Relaxed structures: P-62m TaN(11-20) on Pm-3m ZrRh3(100)

3 cells of TaN(11-20) on 5 of ZrRh3(100), with [1-100] along [012]; the film is strained by +0.6% and −2.5% in the plane and +1.0% along its normal. The learned potential PET-MAD placed the film on the substrate, for up to three pairs of terminations. DFT then relaxed up to 6 Å on each side of the interface, with the rest of the substrate held and the rest of the film rigid, and the same atoms of each slab alone.

The interface (45 N, 45 Rh, 45 Ta and 15 Zr atoms), relaxed in r2SCAN+rVV10:
150
Lattice="3.9219 7.8438 0 -7.8438 3.9219 0 0 0 38.4" pbc="T T F"
Rh -3.92 1.96 7.679
Rh 0.002 1.96 7.679
Rh -5.881 3.916 7.679
Rh -1.959 3.916 7.679
Rh -3.92 5.882 7.679
Rh 0.002 5.882 7.679
Rh -5.881 7.838 7.679
Rh -1.959 7.838 7.679
Rh 1.963 7.838 7.679
Rh -3.92 9.804 7.679
Zr 0.001 0.001 9.526
Rh -1.961 1.96 9.5
Zr -3.921 3.923 9.526
Zr 0.001 3.923 9.526
Rh -5.883 5.881 9.5
Rh -1.961 5.881 9.5
Rh 1.961 5.881 9.5
Zr -3.921 7.845 9.526
Zr 0.001 7.845 9.526
Rh -1.961 9.803 9.5
Rh 0.001 1.96 11.47
Rh -5.883 3.919 11.471
Rh -1.961 3.919 11.471
Rh -3.921 5.881 11.47
Rh 0.001 5.881 11.47
Rh -5.883 7.841 11.471
Rh -1.961 7.841 11.471
Rh 1.961 7.841 11.471
Rh -3.921 9.803 11.47
Rh 0.001 9.803 11.47
Zr 0.001 0.005 13.402
Rh -1.963 1.958 13.415
Zr -3.924 3.915 13.411
Zr -0.015 3.926 13.415
Rh -5.876 5.9 13.414
Rh -1.975 5.873 13.425
Rh 1.963 5.888 13.417
Zr -3.921 7.846 13.412
Zr 0.003 7.828 13.424
Rh -1.966 9.787 13.412
Rh -3.928 1.976 15.372
Rh -0.016 1.963 15.387
Rh -5.906 3.914 15.401
Rh -1.99 3.894 15.421
Rh -0.022 5.848 15.424
Rh -3.911 5.877 15.396
Rh -1.988 7.811 15.393
Rh -5.863 7.866 15.355
Rh 1.978 7.863 15.398
Rh -3.923 9.813 15.403
Rh -5.891 5.908 17.243
Zr -0.008 7.809 17.181
Zr 0.021 0.047 17.339
Zr -4.09 3.918 17.309
Zr 0.061 3.934 17.286
Zr -3.911 7.815 17.267
Rh -1.973 9.784 17.288
Rh 1.977 5.877 17.351
Rh -1.997 1.992 17.479
Rh -1.982 5.798 17.484
N -3.598 5.747 18.992
N -6.281 7.031 18.989
N -4.7 10.189 19.046
N -1.016 4.46 19.099
N -2.12 8.822 19.067
N 0.513 7.568 19.194
N -2.201 2.073 19.524
N -4.762 3.394 19.467
N -7.441 4.636 19.478
Ta -5.467 5.356 20.016
Ta -5.469 8.601 20.023
Ta -0.243 2.708 20.067
Ta -2.826 4.059 20.11
Ta -0.231 5.981 20.092
Ta -2.846 7.264 20.082
Ta 2.349 7.938 20.096
Ta -0.264 9.262 20.072
Ta -2.861 10.534 20.06
N -4.042 4.928 21.648
N -6.655 6.218 21.635
N -1.413 3.604 21.669
N 0.939 8.382 21.684
N -1.666 9.679 21.658
N -4.286 10.982 21.661
N -0.238 5.988 22.134
N -2.852 7.297 22.13
N -5.471 8.601 22.093
Ta -2.199 2.071 22.708
Ta -4.816 3.383 22.694
Ta 0.421 4.02 22.679
Ta -7.426 4.68 22.694
Ta -2.198 5.331 22.691
Ta -4.818 6.636 22.668
Ta 1.721 6.648 22.688
Ta -0.894 7.96 22.69
Ta -3.511 9.264 22.677
N -1.003 4.448 24.257
N -3.618 5.755 24.257
N -6.233 7.063 24.257
N 0.525 7.532 24.257
N -2.09 8.839 24.257
N -4.705 10.146 24.257
N -2.2 2.068 24.742
N -4.814 3.375 24.742
N -7.429 4.682 24.742
Ta -0.238 2.725 25.304
Ta -2.852 4.032 25.304
Ta -5.467 5.339 25.304
Ta -0.24 5.99 25.322
Ta -2.854 7.297 25.322
Ta 2.372 7.946 25.303
Ta -5.469 8.604 25.322
Ta -0.243 9.253 25.303
Ta -2.858 10.56 25.303
N -1.455 3.551 26.926
N -4.07 4.859 26.926
N -6.684 6.166 26.926
N 0.982 8.432 26.925
N -1.633 9.739 26.925
N -4.247 11.047 26.925
N -0.236 5.993 27.32
N -2.85 7.3 27.32
N -5.465 8.607 27.32
Ta 0.417 4.031 27.882
Ta -2.197 5.338 27.882
Ta -4.812 6.646 27.882
Ta 1.725 6.647 27.883
Ta -0.89 7.954 27.883
Ta -3.504 9.261 27.883
Ta -2.197 2.071 28.076
Ta -4.812 3.378 28.076
Ta -7.427 4.686 28.076
N -0.931 4.603 29.485
N -3.546 5.91 29.485
N -6.16 7.218 29.485
N 0.465 7.391 29.48
N -2.15 8.698 29.48
N -4.764 10.006 29.48
N -2.194 2.077 30.417
Ta -0.215 2.767 30.395
N -4.809 3.384 30.417
Ta -2.829 4.074 30.395
N -7.423 4.691 30.417
Ta -5.444 5.381 30.395
Ta 2.363 7.922 30.386
Ta -0.251 9.229 30.386
Ta -2.866 10.536 30.386
Ta -0.231 5.999 30.724
Ta -2.846 7.306 30.724
Ta -5.46 8.614 30.724

The strained slab of P-62m TaN(11-20) alone (45 N and 45 Ta atoms), relaxed in r2SCAN+rVV10:
90
Lattice="3.9219 7.8438 0 -7.8438 3.9219 0 0 0 25.6" pbc="T T F"
N 1.554 3.187 7.031
N -1.061 4.495 7.031
N -3.675 5.802 7.031
N 3.066 6.216 7.029
N 0.452 7.523 7.029
N -2.163 8.831 7.029
N 0.349 0.779 7.427
N -2.266 2.087 7.428
N -4.88 3.394 7.428
Ta -0.283 2.782 7.884
Ta -2.897 4.089 7.884
Ta -5.512 5.397 7.884
Ta 2.288 7.927 7.883
Ta -0.327 9.235 7.883
Ta -2.942 10.542 7.883
Ta 2.31 4.702 7.967
Ta -0.305 6.009 7.967
Ta -2.919 7.317 7.967
N 1.12 2.318 9.555
N -1.495 3.625 9.555
N -4.109 4.932 9.555
N 3.498 7.083 9.554
N 0.884 8.39 9.554
N -1.731 9.698 9.554
N 2.309 4.7 10.028
N -0.306 6.007 10.028
N -2.92 7.315 10.028
Ta 0.348 0.778 10.584
Ta -2.266 2.086 10.584
Ta -4.881 3.393 10.584
Ta 0.345 4.034 10.574
Ta -2.27 5.341 10.574
Ta -4.885 6.649 10.574
Ta 1.659 6.674 10.573
Ta -0.956 7.981 10.573
Ta -3.57 9.289 10.573
N 1.545 3.159 12.15
N -1.069 4.466 12.15
N -3.684 5.774 12.15
N 3.073 6.242 12.15
N 0.459 7.55 12.15
N -2.156 8.857 12.15
N 0.349 0.778 12.635
N -2.266 2.086 12.635
N -4.88 3.393 12.635
Ta -0.304 2.743 13.197
Ta -2.918 4.05 13.197
Ta 2.309 4.7 13.215
Ta -5.533 5.357 13.197
Ta -0.306 6.008 13.215
Ta -2.92 7.315 13.215
Ta 2.306 7.964 13.196
Ta -0.309 9.271 13.196
Ta -2.924 10.579 13.196
N 1.094 2.262 14.819
N -1.521 3.57 14.819
N -4.136 4.877 14.819
N 3.53 7.143 14.818
N 0.916 8.45 14.818
N -1.699 9.758 14.818
N 2.313 4.704 15.213
N -0.302 6.011 15.213
N -2.916 7.318 15.213
Ta 0.351 4.049 15.775
Ta -2.263 5.356 15.775
Ta -4.878 6.664 15.775
Ta 1.659 6.665 15.776
Ta -0.956 7.972 15.776
Ta -3.57 9.279 15.776
Ta 0.351 0.782 15.969
Ta -2.263 2.089 15.969
Ta -4.878 3.396 15.969
N 1.618 3.314 17.378
N -0.997 4.621 17.378
N -3.612 5.928 17.378
N 3.013 6.102 17.373
N 0.399 7.409 17.373
N -2.216 8.716 17.373
N 0.355 0.787 18.311
N -2.26 2.095 18.311
Ta -0.281 2.785 18.289
N -4.875 3.402 18.311
Ta -2.896 4.092 18.289
Ta -5.51 5.399 18.289
Ta 2.297 7.94 18.279
Ta -0.317 9.247 18.279
Ta -2.932 10.555 18.279
Ta 2.317 4.71 18.618
Ta -0.297 6.017 18.618
Ta -2.912 7.324 18.618

The interface (45 N, 45 Rh, 45 Ta and 15 Zr atoms), relaxed in r2SCAN+rVV10:
150
Lattice="3.9219 7.8438 0 -7.8438 3.9219 0 0 0 38.4" pbc="T T F"
Rh -1.961 1.96 7.687
Rh -5.883 5.882 7.687
Rh -1.961 5.882 7.687
Rh 1.961 5.882 7.687
Rh -1.961 9.804 7.687
Zr -7.843 3.921 7.761
Zr -3.921 3.921 7.761
Zr 0.001 3.921 7.761
Zr -3.921 7.843 7.761
Zr 0.001 7.843 7.761
Rh -0.001 1.96 9.604
Rh -5.884 3.922 9.604
Rh -1.962 3.921 9.604
Rh 1.96 3.922 9.604
Rh -3.923 5.882 9.604
Rh -0.001 5.882 9.604
Rh -1.962 7.843 9.604
Rh 1.96 7.843 9.604
Rh -3.923 9.804 9.604
Rh -0.001 9.804 9.604
Zr -0.002 0.001 11.589
Rh -1.961 1.961 11.57
Zr -3.924 3.923 11.589
Zr -0.002 3.923 11.589
Rh -5.883 5.883 11.57
Rh -1.961 5.883 11.57
Rh 1.961 5.883 11.57
Zr -3.924 7.845 11.589
Zr -0.002 7.845 11.589
Rh -1.961 9.805 11.57
Rh 0.009 1.97 13.518
Rh -5.883 3.917 13.525
Rh -1.958 3.923 13.539
Rh -3.926 5.874 13.533
Rh 0.005 5.886 13.529
Rh -5.881 7.842 13.51
Rh -1.965 7.849 13.518
Rh 1.96 7.862 13.526
Rh -3.928 9.816 13.524
Rh -0.01 9.8 13.52
Rh -1.952 5.892 15.449
Zr 0.016 0.054 15.477
Rh -1.951 1.986 15.488
Zr -3.953 3.84 15.479
Zr 0.06 3.932 15.498
Rh -5.861 5.883 15.501
Rh 1.956 5.889 15.475
Zr -3.954 7.86 15.46
Zr -0.023 7.862 15.494
Rh -1.993 9.771 15.513
Rh -1.842 3.955 17.326
Rh -3.854 5.755 17.287
Rh 1.903 7.835 17.336
Rh -0.025 1.953 17.447
Rh -5.878 3.924 17.422
Rh -0.028 5.946 17.416
Rh -2.105 7.814 17.438
Rh -3.992 9.961 17.385
Rh -5.809 7.828 17.522
Rh -0.023 9.784 17.584
N -6.432 6.479 19.056
N 1.2 8.587 19.077
N -1.407 9.879 19.113
N -4.005 11.123 19.117
N -1.183 3.828 19.179
N -3.803 5.159 19.164
N 0.023 6.184 19.475
N -2.587 7.508 19.478
N -5.233 8.783 19.462
Ta -7.149 4.863 20
Ta -1.962 5.536 20.044
Ta 1.992 6.853 20.022
Ta -0.624 8.167 20.046
Ta -1.937 2.256 20.053
Ta -4.565 3.583 20.053
Ta 0.648 4.222 20.067
Ta -4.584 6.838 20.058
Ta -3.239 9.455 20.054
N 0.793 7.726 21.639
N -4.447 10.335 21.649
N -0.767 4.66 21.667
N -3.368 5.961 21.662
N -5.994 7.263 21.656
N -1.813 9.027 21.654
N -1.942 2.262 22.103
N -4.562 3.574 22.108
N -7.174 4.877 22.081
Ta 0.013 2.925 22.671
Ta -2.6 4.236 22.674
Ta -5.217 5.541 22.668
Ta 0.017 6.194 22.692
Ta -2.597 7.496 22.693
Ta 2.633 8.137 22.661
Ta -5.216 8.801 22.691
Ta 0.02 9.447 22.67
Ta -2.6 10.754 22.665
N -1.182 3.806 24.247
N -3.797 5.113 24.247
N -6.411 6.42 24.247
N 1.212 8.566 24.247
N -1.403 9.874 24.247
N -4.017 11.181 24.247
N 0.016 6.186 24.732
N -2.599 7.493 24.732
N -5.213 8.8 24.732
Ta -1.946 2.264 25.312
Ta -4.561 3.571 25.312
Ta 0.665 4.22 25.293
Ta -7.176 4.879 25.312
Ta -1.95 5.527 25.293
Ta -4.564 6.835 25.293
Ta 1.978 6.843 25.294
Ta -0.637 8.15 25.294
Ta -3.252 9.457 25.294
N -0.725 4.706 26.915
N -3.339 6.014 26.915
N -5.954 7.321 26.915
N 0.76 7.67 26.916
N -1.854 8.977 26.916
N -4.469 10.284 26.916
N -1.942 2.267 27.31
N -4.557 3.574 27.31
N -7.171 4.882 27.31
Ta 0.018 2.921 27.873
Ta -2.596 4.228 27.873
Ta -5.211 5.535 27.873
Ta 2.633 8.149 27.872
Ta 0.018 9.456 27.872
Ta -2.597 10.764 27.872
Ta 0.018 6.189 28.066
Ta -2.596 7.496 28.066
Ta -5.211 8.804 28.066
N -1.242 3.665 29.47
N -3.856 4.973 29.47
N -6.471 6.28 29.47
N 1.284 8.721 29.475
N -1.33 10.028 29.475
N -3.945 11.336 29.475
Ta 0.657 4.196 30.376
Ta -1.958 5.503 30.376
N 0.022 6.195 30.407
Ta -4.572 6.811 30.376
Ta 2.001 6.885 30.386
N -2.593 7.502 30.407
Ta -0.614 8.192 30.386
N -5.208 8.809 30.407
Ta -3.229 9.499 30.386
Ta -1.938 2.273 30.714
Ta -4.552 3.58 30.714
Ta -7.167 4.888 30.714
